Relaxed surfaces of LiAg7 (P4/mmm)

Miller indices refer to the conventional cell with roughly a = 4.1 Å, c = 8.1 Å. A slab's termination, or an adsorbate's site, needn't be the most stable one. Unless it was free, the lattice is the bulk crystal's, which may come from another functional.

A (112) slab (35 Ag and 5 Li atoms), relaxed in r2SCAN:
40
Lattice="5.7832 0 0 0 9.9523 0 0 0 23.8513" pbc="T T F"
Li 2.892 8.242 7.103
Ag 0 3.283 7.245
Ag 1.444 0.795 7.268
Ag 4.339 0.795 7.268
Ag 2.892 3.282 7.261
Ag 1.426 5.766 7.268
Ag 4.357 5.766 7.268
Ag 0 8.223 7.276
Ag 2.892 6.584 9.546
Ag 0 1.619 9.624
Ag 2.892 1.608 9.61
Ag 1.447 4.119 9.625
Ag 4.336 4.119 9.625
Li 0 6.582 9.551
Ag 1.456 9.045 9.552
Ag 4.327 9.045 9.552
Ag 0 4.912 11.926
Li 2.892 4.912 11.926
Ag 1.447 7.368 11.873
Ag 4.336 7.368 11.873
Ag 0 9.888 11.926
Ag 2.892 9.888 11.926
Ag 1.447 2.455 11.978
Ag 4.336 2.455 11.978
Ag 1.447 5.704 14.227
Ag 4.336 5.704 14.227
Ag 0 8.204 14.227
Ag 2.892 8.215 14.241
Ag 1.456 0.778 14.299
Ag 4.327 0.778 14.299
Li 0 3.241 14.3
Ag 2.892 3.239 14.305
Ag 0 1.6 16.576
Ag 1.426 4.057 16.583
Ag 4.357 4.057 16.583
Ag 0 6.54 16.607
Ag 2.892 6.541 16.59
Ag 1.444 9.028 16.583
Ag 4.339 9.028 16.583
Li 2.892 1.581 16.748

A (001) slab (14 Ag and 2 Li atoms), relaxed in r2SCAN with the first 8 atoms held:
16
Lattice="4.0893 0 0 0 4.0893 0 0 0 28.5415" pbc="T T F"
Ag 2.045 0 11.184
Ag 0 2.045 11.184
Ag 0 0 13.242
Ag 2.045 2.045 13.242
Ag 2.045 0 15.3
Ag 0 2.045 15.3
Li 0 0 17.292
Ag 2.045 2.045 17.292
Ag 2.045 0 7.239
Ag 0 2.045 7.239
Li 0 0 9.173
Ag 2.045 2.045 9.185
Ag 2.045 0 19.294
Ag 0 2.045 19.294
Ag 0 0 21.332
Ag 2.045 2.045 21.311

A (100) slab (21 Ag and 3 Li atoms), relaxed in r2SCAN with the first 8 atoms held:
24
Lattice="4.0893 0 0 0 8.0996 0 0 0 24.6233" pbc="T T F"
Li 0 0 11.289
Ag 2.045 1.992 11.289
Ag 0 4.05 11.289
Ag 2.045 6.108 11.289
Ag 2.045 0 13.334
Ag 0 1.992 13.334
Ag 2.045 4.05 13.334
Ag 0 6.108 13.334
Li 0 0 7.099
Ag 0 4.05 7.212
Ag 2.045 2.083 7.264
Ag 2.045 6.017 7.264
Ag 2.045 0 9.18
Ag 0 1.97 9.235
Ag 0 6.13 9.235
Ag 2.045 4.05 9.281
Li 0 0 15.388
Ag 2.045 1.997 15.384
Ag 0 4.05 15.392
Ag 2.045 6.103 15.384
Ag 2.045 0 17.382
Ag 0 1.993 17.38
Ag 2.045 4.05 17.393
Ag 0 6.107 17.38

A (113) slab (42 Ag and 6 Li atoms), relaxed in r2SCAN with the first 20 atoms held:
48
Lattice="5.7832 0 0 2.8916 11.8682 0 0 0 25.723" pbc="T T F"
Ag 2.892 8.291 10.629
Ag 5.783 8.291 10.629
Ag 4.337 10.753 11.147
Ag 7.229 10.753 11.147
Ag 2.892 1.301 11.616
Li 5.783 1.301 11.616
Ag 1.446 3.717 12.085
Ag 4.337 3.717 12.085
Ag 2.892 6.178 12.603
Ag 5.783 6.178 12.603
Ag 4.337 8.639 13.12
Ag 7.229 8.639 13.12
Ag 2.892 11.055 13.59
Li 5.783 11.055 13.59
Ag 1.446 1.603 14.059
Ag 4.337 1.603 14.059
Ag 2.892 4.064 14.576
Ag 5.783 4.064 14.576
Ag 4.337 6.526 15.094
Ag 7.229 6.526 15.094
Ag 1.472 3.108 7.353
Ag 4.31 3.108 7.351
Li 5.782 5.513 7.564
Ag 2.891 5.506 7.71
Ag 4.34 7.928 8.179
Ag 7.224 7.929 8.177
Ag 2.89 10.373 8.641
Ag 5.782 10.36 8.649
Ag 1.447 0.922 9.125
Ag 4.333 0.923 9.122
Ag 5.782 3.341 9.685
Li 2.891 3.376 9.66
Ag 1.431 5.81 10.122
Ag 4.351 5.812 10.121
Li 2.892 8.955 15.556
Ag 5.783 8.952 15.551
Ag 4.34 11.416 15.991
Ag 7.228 11.414 15.99
Ag 2.893 1.999 16.63
Ag 5.784 2.011 16.62
Ag 1.443 4.44 17.039
Ag 4.341 4.439 17.042
Ag 2.892 6.881 17.494
Li 5.785 6.838 17.671
Ag 4.316 9.264 17.961
Ag 7.25 9.264 17.959
Ag 2.889 11.696 18.409
Ag 5.784 11.658 18.392
